Relaxed crystal structures

Ti7Sn16TeO48 (Cmmm), relaxed in HSE06:
{"group": "Cmmm", "cell": {"a": 13.339, "b": 13.319, "c": 9.411}, "sites": [["Te", "2a", 0, 0, 0], ["Ti", "2b", 0.5, 0, 0], ["Ti", "4e", 0.25, 0.25, 0], ["Ti", "4h", 0.2472, 0, 0.5], ["Ti", "4j", 0, 0.2527, 0.5], ["Sn", "4k", 0, 0, 0.3397], ["Sn", "4l", 0, 0.5, 0.3345], ["Sn", "8m", 0.25, 0.25, 0.3343], ["Sn", "8o", 0.2552, 0, 0.1681], ["Sn", "8n", 0, 0.2527, 0.1679], ["O", "4g", 0.1585, 0, 0], ["O", "4g", 0.3545, 0, 0], ["O", "8p", 0.1005, 0.2475, 0], ["O", "8o", 0.1567, 0, 0.3401], ["O", "8o", 0.3469, 0, 0.3408], ["O", "16r", 0.0956, 0.2527, 0.3411], ["O", "8q", 0.2487, 0.1486, 0.5], ["O", "4j", 0, 0.1022, 0.5], ["O", "4j", 0, 0.3992, 0.5], ["O", "16r", 0.2516, 0.155, 0.1604], ["O", "8n", 0, 0.0997, 0.1766], ["O", "8n", 0, 0.4054, 0.1606]]}

Ti8Sn15TeO48 (Cmm2), relaxed in HSE06:
{"group": "Cmm2", "cell": {"a": 13.3, "b": 13.3, "c": 9.392}, "sites": [["Te", "2a", 0, 0, 0.3476], ["Sn", "2a", 0, 0, 0.6758], ["Ti", "2a", 0, 0, 1.0082], ["Ti", "2b", 0, 0.5, -0.0016], ["Ti", "4c", 0.25, 0.25, -0.0003], ["Ti", "4d", 0.2504, 0, 0.5033], ["Ti", "4e", 0, 0.2561, 0.5], ["Sn", "2b", 0, 0.5, 0.3316], ["Sn", "2b", 0, 0.5, 0.6686], ["Sn", "4c", 0.25, 0.25, 0.3342], ["Sn", "4c", 0.25, 0.25, 0.6663], ["Sn", "4d", 0.2522, 0, 0.1665], ["Sn", "4d", 0.2502, 0, 0.8354], ["Sn", "4e", 0, 0.2514, 0.1641], ["Sn", "4e", 0, 0.2491, 0.8334], ["O", "4d", 0.1514, 0, 0.0015], ["O", "4d", 0.3527, 0, -0.0001], ["O", "8f", 0.1021, 0.2527, -0.0014], ["O", "4d", 0.1595, 0, 0.3452], ["O", "4d", 0.1561, 0, 0.6608], ["O", "4d", 0.3474, 0, 0.3394], ["O", "4d", 0.347, 0, 0.6626], ["O", "8f", 0.0946, 0.2483, 0.3397], ["O", "8f", 0.095, 0.2503, 0.6584], ["O", "8f", 0.2512, 0.1489, 0.5004], ["O", "4e", 0, 0.0982, 0.5048], ["O", "4e", 0, 0.3991, 0.5001], ["O", "8f", 0.2501, 0.1548, 0.1614], ["O", "8f", 0.2495, 0.1548, 0.8391], ["O", "4e", 0, 0.0997, 0.1432], ["O", "4e", 0, 0.0966, 0.8386], ["O", "4e", 0, 0.4048, 0.1598], ["O", "4e", 0, 0.4041, 0.8398]]}

Ti7Sn16OsO48 (Cmmm), relaxed in HSE06:
{"group": "Cmmm", "cell": {"a": 13.272, "b": 13.261, "c": 9.383}, "sites": [["Os", "2a", 0, 0, 0], ["Ti", "2b", 0.5, 0, 0], ["Ti", "4e", 0.25, 0.25, 0], ["Ti", "4h", 0.2494, 0, 0.5], ["Ti", "4j", 0, 0.2511, 0.5], ["Sn", "4k", 0, 0, 0.3363], ["Sn", "4l", 0, 0.5, 0.3335], ["Sn", "8m", 0.25, 0.25, 0.334], ["Sn", "8o", 0.251, 0, 0.1674], ["Sn", "8n", 0, 0.2498, 0.1662], ["O", "4g", 0.1487, 0, 0], ["O", "4g", 0.3507, 0, 0], ["O", "8p", 0.1013, 0.2491, 0], ["O", "8o", 0.156, 0, 0.3408], ["O", "8o", 0.3463, 0, 0.3394], ["O", "16r", 0.0953, 0.2503, 0.3398], ["O", "8q", 0.2502, 0.1487, 0.5], ["O", "4j", 0, 0.1018, 0.5], ["O", "4j", 0, 0.3986, 0.5], ["O", "16r", 0.2502, 0.1546, 0.1602], ["O", "8n", 0, 0.0952, 0.1656], ["O", "8n", 0, 0.4046, 0.1596]]}

Ti8Sn15WO48 (Cmm2), relaxed in HSE06:
{"group": "Cmm2", "cell": {"a": 13.261, "b": 13.264, "c": 9.366}, "sites": [["W", "2a", 0, 0, 0.3307], ["Sn", "2a", 0, 0, 0.6656], ["Ti", "2a", 0, 0, 0.001], ["Ti", "2b", 0, 0.5, -0.0011], ["Ti", "4c", 0.25, 0.25, -0.0001], ["Ti", "4d", 0.2514, 0, 0.5044], ["Ti", "4e", 0, 0.2508, 0.4989], ["Sn", "2b", 0, 0.5, 0.3334], ["Sn", "2b", 0, 0.5, 0.6665], ["Sn", "4c", 0.25, 0.25, 0.3337], ["Sn", "4c", 0.25, 0.25, 0.6656], ["Sn", "4d", 0.25, 0, 0.1665], ["Sn", "4d", 0.249, 0, 0.8358], ["Sn", "4e", 0, 0.2506, 0.1671], ["Sn", "4e", 0, 0.2484, 0.833], ["O", "4d", 0.1506, 0, 0.0022], ["O", "4d", 0.3522, 0, 0.0001], ["O", "8f", 0.1014, 0.2495, 0.0005], ["O", "4d", 0.1468, 0, 0.3385], ["O", "4d", 0.156, 0, 0.6594], ["O", "4d", 0.3434, 0, 0.3402], ["O", "4d", 0.345, 0, 0.6606], ["O", "8f", 0.0958, 0.2526, 0.3412], ["O", "8f", 0.0956, 0.2506, 0.6579], ["O", "8f", 0.2485, 0.1479, 0.4992], ["O", "4e", 0, 0.0985, 0.4928], ["O", "4e", 0, 0.3995, 0.4998], ["O", "8f", 0.2495, 0.1545, 0.1611], ["O", "8f", 0.2505, 0.1548, 0.8393], ["O", "4e", 0, 0.0972, 0.174], ["O", "4e", 0, 0.0969, 0.8321], ["O", "4e", 0, 0.405, 0.1608], ["O", "4e", 0, 0.4041, 0.8389]]}

Ti8Sn15MoO48 (Cmm2), relaxed in HSE06:
{"group": "Cmm2", "cell": {"a": 13.261, "b": 13.27, "c": 9.342}, "sites": [["Mo", "2a", 0, 0, 0.3337], ["Sn", "2a", 0, 0, 0.667], ["Ti", "2a", 0, 0, 0.0054], ["Ti", "2b", 0, 0.5, -0.0007], ["Ti", "4c", 0.25, 0.25, -0.0003], ["Ti", "4d", 0.25, 0, 0.501], ["Ti", "4e", 0, 0.2482, 0.4994], ["Sn", "2b", 0, 0.5, 0.3342], ["Sn", "2b", 0, 0.5, 0.6655], ["Sn", "4c", 0.25, 0.25, 0.3333], ["Sn", "4c", 0.25, 0.25, 0.6658], ["Sn", "4d", 0.2492, 0, 0.1665], ["Sn", "4d", 0.2496, 0, 0.8343], ["Sn", "4e", 0, 0.2506, 0.1662], ["Sn", "4e", 0, 0.2493, 0.8335], ["O", "4d", 0.1484, 0, 0.0006], ["O", "4d", 0.3513, 0, 0.0002], ["O", "8f", 0.1015, 0.2503, 0], ["O", "4d", 0.1503, 0, 0.3384], ["O", "4d", 0.1546, 0, 0.6603], ["O", "4d", 0.3442, 0, 0.3401], ["O", "4d", 0.3449, 0, 0.6599], ["O", "8f", 0.0955, 0.2505, 0.3394], ["O", "8f", 0.0955, 0.2498, 0.6597], ["O", "8f", 0.249, 0.1482, 0.4992], ["O", "4e", 0, 0.1006, 0.4978], ["O", "4e", 0, 0.3985, 0.4997], ["O", "8f", 0.2496, 0.1545, 0.1602], ["O", "8f", 0.2499, 0.1546, 0.8394], ["O", "4e", 0, 0.0956, 0.1609], ["O", "4e", 0, 0.0953, 0.84], ["O", "4e", 0, 0.405, 0.1605], ["O", "4e", 0, 0.4045, 0.8392]]}

Ti7Sn16TeO48 (Fmmm), relaxed in HSE06:
{"group": "Fmmm", "cell": {"a": 13.339, "b": 13.319, "c": 18.818}, "sites": [["Te", "4a", 0, 0, 0], ["Ti", "4b", 0, 0, 0.5], ["Ti", "8e", 0.25, 0.25, 0], ["Ti", "8d", 0.25, 0, 0.25], ["Ti", "8c", 0, 0.25, 0.25], ["Sn", "8i", 0, 0, 0.171], ["Sn", "8i", 0, 0, 0.3339], ["Sn", "16j", 0.25, 0.25, 0.1671], ["Sn", "16n", 0.2541, 0, 0.0841], ["Sn", "16m", 0, 0.2519, 0.084], ["O", "8g", 0.158, 0, 0], ["O", "8g", 0.3542, 0, 0], ["O", "16o", 0.1005, 0.247, 0], ["O", "16n", 0.1564, 0, 0.1702], ["O", "16n", 0.3466, 0, 0.1703], ["O", "32p", 0.0956, 0.2512, 0.1706], ["O", "16k", 0.25, 0.1486, 0.25], ["O", "16m", 0, 0.1015, 0.2518], ["O", "32p", 0.2519, 0.155, 0.0802], ["O", "16m", 0, 0.0991, 0.0887], ["O", "16m", 0, 0.4049, 0.08]]}

Ti7Sn16TeO48 (Cmmm), relaxed in HSEsol:
{"group": "Cmmm", "cell": {"a": 13.239, "b": 13.22, "c": 9.362}, "sites": [["Te", "2a", 0, 0, 0], ["Ti", "2b", 0.5, 0, 0], ["Ti", "4e", 0.25, 0.25, 0], ["Ti", "4h", 0.2473, 0, 0.5], ["Ti", "4j", 0, 0.2526, 0.5], ["Sn", "4k", 0, 0, 0.3397], ["Sn", "4l", 0, 0.5, 0.3346], ["Sn", "8m", 0.25, 0.25, 0.3343], ["Sn", "8o", 0.2551, 0, 0.1682], ["Sn", "8n", 0, 0.2527, 0.1679], ["O", "4g", 0.1584, 0, 0], ["O", "4g", 0.3546, 0, 0], ["O", "8p", 0.1006, 0.2474, 0], ["O", "8o", 0.1565, 0, 0.3399], ["O", "8o", 0.3469, 0, 0.341], ["O", "16r", 0.0957, 0.2527, 0.3411], ["O", "8q", 0.2486, 0.1485, 0.5], ["O", "4j", 0, 0.1025, 0.5], ["O", "4j", 0, 0.3991, 0.5], ["O", "16r", 0.2517, 0.1549, 0.1604], ["O", "8n", 0, 0.0998, 0.1768], ["O", "8n", 0, 0.4054, 0.1606]]}

Ti8Sn16O47S (Amm2), relaxed in HSE06:
{"group": "Amm2", "cell": {"a": 9.369, "b": 13.285, "c": 13.465}, "sites": [["S", "2a", 0, 0, 0.1431], ["Ti", "2a", 0, 0, 0.9721], ["Ti", "2a", 0, 0, 0.5018], ["Ti", "4d", 0, 0.2484, 0.2516], ["Ti", "2b", 0.5, 0, 0.2426], ["Ti", "2b", 0.5, 0, 0.7548], ["Ti", "4e", 0.5, 0.2504, -0.0004], ["Sn", "4c", 0.3335, 0, -0.0007], ["Sn", "4c", 0.3352, 0, 0.5017], ["Sn", "8f", 0.3343, 0.2509, 0.2506], ["Sn", "4c", 0.1746, 0, 0.2648], ["Sn", "4c", 0.1703, 0, 0.7416], ["Sn", "8f", 0.1666, 0.2494, 0.0004], ["O", "2a", 0, 0, 0.8371], ["O", "2a", 0, 0, 0.3592], ["O", "2a", 0, 0, 0.6455], ["O", "4d", 0, 0.2467, 0.1021], ["O", "4d", 0, 0.2507, 0.3998], ["O", "4c", 0.3419, 0, 0.1561], ["O", "4c", 0.3404, 0, 0.8425], ["O", "4c", 0.3461, 0, 0.3499], ["O", "4c", 0.343, 0, 0.6529], ["O", "8f", 0.3383, 0.2473, 0.0961], ["O", "8f", 0.342, 0.2505, 0.4058], ["O", "4e", 0.5, 0.1491, 0.25], ["O", "4e", 0.5, 0.1486, 0.75], ["O", "4e", 0.5, 0.1001, -0.0005], ["O", "4e", 0.5, 0.3977, 0.0024], ["O", "8f", 0.1628, 0.1569, 0.2585], ["O", "8f", 0.1602, 0.1538, 0.7484], ["O", "8f", 0.1617, 0.0947, 0.9881], ["O", "8f", 0.1616, 0.4044, 0.0013]]}

PdTi8Sn15O48 (Cmm2), relaxed in HSE06:
{"group": "Cmm2", "cell": {"a": 13.245, "b": 13.258, "c": 9.333}, "sites": [["Pd", "2a", 0, 0, 0.3339], ["Sn", "2a", 0, 0, 0.6655], ["Ti", "2a", 0, 0, 0.0046], ["Ti", "2b", 0, 0.5, -0.0001], ["Ti", "4c", 0.25, 0.25, 0.0001], ["Ti", "4d", 0.247, 0, 0.4994], ["Ti", "4e", 0, 0.2491, 0.4982], ["Sn", "2b", 0, 0.5, 0.3334], ["Sn", "2b", 0, 0.5, 0.6655], ["Sn", "4c", 0.25, 0.25, 0.3337], ["Sn", "4c", 0.25, 0.25, 0.6658], ["Sn", "4d", 0.248, 0, 0.1662], ["Sn", "4d", 0.2509, 0, 0.8337], ["Sn", "4e", 0, 0.2494, 0.167], ["Sn", "4e", 0, 0.2491, 0.8334], ["O", "4d", 0.1485, 0, -0.0008], ["O", "4d", 0.3514, 0, 0.0008], ["O", "8f", 0.1012, 0.2487, 0.0006], ["O", "4d", 0.1503, 0, 0.3394], ["O", "4d", 0.1547, 0, 0.6608], ["O", "4d", 0.3434, 0, 0.3397], ["O", "4d", 0.3452, 0, 0.6593], ["O", "8f", 0.0956, 0.2505, 0.3396], ["O", "8f", 0.0951, 0.2482, 0.659], ["O", "8f", 0.2497, 0.1485, 0.4997], ["O", "4e", 0, 0.0984, 0.4945], ["O", "4e", 0, 0.3982, 0.4991], ["O", "8f", 0.2498, 0.1546, 0.1602], ["O", "8f", 0.2509, 0.1547, 0.8396], ["O", "4e", 0, 0.0935, 0.164], ["O", "4e", 0, 0.0951, 0.8395], ["O", "4e", 0, 0.4044, 0.1605], ["O", "4e", 0, 0.4042, 0.8394]]}

Ti7Sn16SeO48 (Cmmm), relaxed in HSE06:
{"group": "Cmmm", "cell": {"a": 13.293, "b": 13.292, "c": 9.372}, "sites": [["Se", "2a", 0, 0, 0], ["Ti", "2b", 0.5, 0, 0], ["Ti", "4e", 0.25, 0.25, 0], ["Ti", "4h", 0.2491, 0, 0.5], ["Ti", "4j", 0, 0.251, 0.5], ["Sn", "4k", 0, 0, 0.3361], ["Sn", "4l", 0, 0.5, 0.334], ["Sn", "8m", 0.25, 0.25, 0.334], ["Sn", "8o", 0.2516, 0, 0.1672], ["Sn", "8n", 0, 0.251, 0.1666], ["O", "4g", 0.1515, 0, 0], ["O", "4g", 0.3521, 0, 0], ["O", "8p", 0.1011, 0.249, 0], ["O", "8o", 0.1556, 0, 0.3403], ["O", "8o", 0.3461, 0, 0.3399], ["O", "16r", 0.0954, 0.2507, 0.3401], ["O", "8q", 0.2498, 0.1486, 0.5], ["O", "4j", 0, 0.1017, 0.5], ["O", "4j", 0, 0.3987, 0.5], ["O", "16r", 0.2506, 0.1548, 0.1603], ["O", "8n", 0, 0.0965, 0.1665], ["O", "8n", 0, 0.4049, 0.1602]]}

Ti8Sn15TeO48 (Cm), relaxed in HSE06:
{"group": "Cm", "cell": {"a": 13.331, "b": 13.292, "c": 9.382, "beta": 89.95}, "sites": [["Te", "2a", 0.995, 0, 0.0006], ["Ti", "2a", 0.496, 0, 0.001], ["Ti", "4b", 0.2501, 0.2467, 0.0024], ["Ti", "2a", 0.2511, 0, 0.4944], ["Ti", "2a", 0.7526, 0, 0.5002], ["Ti", "4b", -0.0003, 0.2528, 0.5], ["Ti", "2a", 0.2482, 0, 0.1698], ["Sn", "2a", -0.001, 0, 0.3391], ["Sn", "2a", 0.0021, 0, 0.6609], ["Sn", "2a", 0.499, 0, 0.3337], ["Sn", "2a", 0.5005, 0, 0.6654], ["Sn", "4b", 0.25, 0.2488, 0.3335], ["Sn", "4b", 0.2498, 0.2502, 0.6661], ["Sn", "2a", 0.7435, 0, 0.1691], ["Sn", "2a", 0.2571, 0, 0.8337], ["Sn", "2a", 0.7453, 0, 0.8312], ["Sn", "4b", -0.0001, 0.2527, 0.1678], ["Sn", "4b", -0.0005, 0.2528, 0.8322], ["O", "2a", 0.1695, 0, 0.0123], ["O", "2a", 0.8468, 0, 0.001], ["O", "2a", 0.3564, 0, 0.0058], ["O", "2a", 0.6489, 0, -0.0005], ["O", "4b", 0.1004, 0.2448, 0.0001], ["O", "4b", 0.8992, 0.2498, 0.0006], ["O", "2a", 0.158, 0, 0.3304], ["O", "2a", 0.8425, 0, 0.34], ["O", "2a", 0.1573, 0, 0.6628], ["O", "2a", 0.8435, 0, 0.6587], ["O", "2a", 0.3448, 0, 0.3369], ["O", "2a", 0.6524, 0, 0.3419], ["O", "2a", 0.3474, 0, 0.658], ["O", "2a", 0.6531, 0, 0.6587], ["O", "4b", 0.0957, 0.2506, 0.3399], ["O", "4b", 0.9044, 0.2534, 0.3415], ["O", "4b", 0.0954, 0.2517, 0.6596], ["O", "4b", 0.9042, 0.2535, 0.6577], ["O", "4b", 0.2482, 0.1476, 0.4997], ["O", "4b", 0.7508, 0.1494, 0.4994], ["O", "4b", 0.001, 0.1019, 0.4992], ["O", "4b", 0.0001, 0.3991, 0.4993], ["O", "4b", 0.2523, 0.1514, 0.161], ["O", "4b", 0.749, 0.1555, 0.16], ["O", "4b", 0.2521, 0.1544, 0.8398], ["O", "4b", 0.7494, 0.1552, 0.8405], ["O", "4b", -0.0068, 0.099, 0.1749], ["O", "4b", -0.0065, 0.0999, 0.8241], ["O", "4b", 0.0028, 0.405, 0.161], ["O", "4b", 0.0005, 0.4053, 0.8393]]}

Ti8Sn15TeO48 (P1), relaxed in HSE06:
{"group": "P1", "cell": {"a": 9.385, "b": 9.425, "c": 9.429, "alpha": 90.34, "beta": 90.01, "gamma": 90.05}, "sites": [["Ti", "1a", 0, 0, 0], ["Ti", "1a", 0.0047, 0.5113, 0.9978], ["Ti", "1a", 0.1561, 0.2429, 0.2631], ["Ti", "1a", 0.1716, 0.7656, 0.7507], ["Ti", "1a", 0.3116, 0.4945, 0.0151], ["Ti", "1a", 0.3184, 0.0113, 0.0109], ["Ti", "1a", 0.3346, 0.0011, 0.508], ["Ti", "1a", 0.8417, 0.2584, 0.2456], ["Sn", "1a", 0.1624, 0.7552, 0.2514], ["Sn", "1a", 0.1626, 0.2553, 0.7583], ["Sn", "1a", 0.3257, 0.5027, 0.503], ["Sn", "1a", 0.4919, 0.2516, 0.7575], ["Sn", "1a", 0.4919, 0.7576, 0.2523], ["Sn", "1a", 0.4926, 0.2569, 0.2523], ["Sn", "1a", 0.6617, 0.5002, 0.501], ["Sn", "1a", 0.6628, 0.0088, 0.01], ["Sn", "1a", 0.6637, 0.0147, 0.4951], ["Sn", "1a", 0.6665, 0.4979, 0.0119], ["Sn", "1a", 0.8308, 0.2543, 0.7593], ["Sn", "1a", 0.8309, 0.7557, 0.2513], ["Sn", "1a", 0.8404, 0.7557, 0.7571], ["Sn", "1a", 0.9956, 0.5067, 0.506], ["Sn", "1a", 0.998, 0.0063, 0.5034], ["Te", "1a", 0.5013, 0.7466, 0.772], ["O", "1a", 0.0043, 0.8587, 0.8558], ["O", "1a", 0.005, 0.6627, 0.6599], ["O", "1a", 0.1577, 0.9166, 0.1027], ["O", "1a", 0.1593, 0.1027, 0.9159], ["O", "1a", 0.1602, 0.4048, 0.6018], ["O", "1a", 0.1608, 0.5965, 0.9145], ["O", "1a", 0.1611, 0.6026, 0.4052], ["O", "1a", 0.1625, 0.4087, 0.0991], ["O", "1a", 0.1655, 0.1057, 0.4019], ["O", "1a", 0.171, 0.91, 0.6014], ["O", "1a", 0.2957, 0.8573, 0.8643], ["O", "1a", 0.3134, 0.656, 0.664], ["O", "1a", 0.3178, 0.1568, 0.1534], ["O", "1a", 0.3177, 0.3512, 0.346], ["O", "1a", 0.3261, 0.1547, 0.6544], ["O", "1a", 0.3261, 0.8567, 0.3533], ["O", "1a", 0.3272, 0.6533, 0.1521], ["O", "1a", 0.3277, 0.3565, 0.8575], ["O", "1a", 0.4855, 0.0955, 0.9094], ["O", "1a", 0.4851, 0.9101, 0.0969], ["O", "1a", 0.4862, 0.4097, 0.0999], ["O", "1a", 0.488, 0.1067, 0.4035], ["O", "1a", 0.4886, 0.9199, 0.5856], ["O", "1a", 0.4936, 0.4075, 0.6033], ["O", "1a", 0.4939, 0.6048, 0.4094], ["O", "1a", 0.4966, 0.5977, 0.9099], ["O", "1a", 0.6612, 0.3473, 0.8578], ["O", "1a", 0.6616, 0.658, 0.1564], ["O", "1a", 0.662, 0.1579, 0.6589], ["O", "1a", 0.6622, 0.6558, 0.6664], ["O", "1a", 0.6621, 0.8575, 0.3447], ["O", "1a", 0.6684, 0.1629, 0.158], ["O", "1a", 0.6687, 0.3512, 0.3458], ["O", "1a", 0.6736, 0.8461, 0.8631], ["O", "1a", 0.8281, 0.606, 0.4102], ["O", "1a", 0.8276, 0.9093, 0.601], ["O", "1a", 0.829, 0.4099, 0.6062], ["O", "1a", 0.8338, 0.1088, 0.4011], ["O", "1a", 0.8376, 0.0991, 0.9107], ["O", "1a", 0.8381, 0.4034, 0.1061], ["O", "1a", 0.8388, 0.5971, 0.9117], ["O", "1a", 0.8398, 0.9111, 0.0998], ["O", "1a", 0.9971, 0.1575, 0.6586], ["O", "1a", 0.9973, 0.1613, 0.1603], ["O", "1a", 0.9972, 0.3479, 0.3478], ["O", "1a", 0.997, 0.3569, 0.8575], ["O", "1a", 0.9967, 0.6526, 0.153], ["O", "1a", 0.9971, 0.851, 0.353]]}
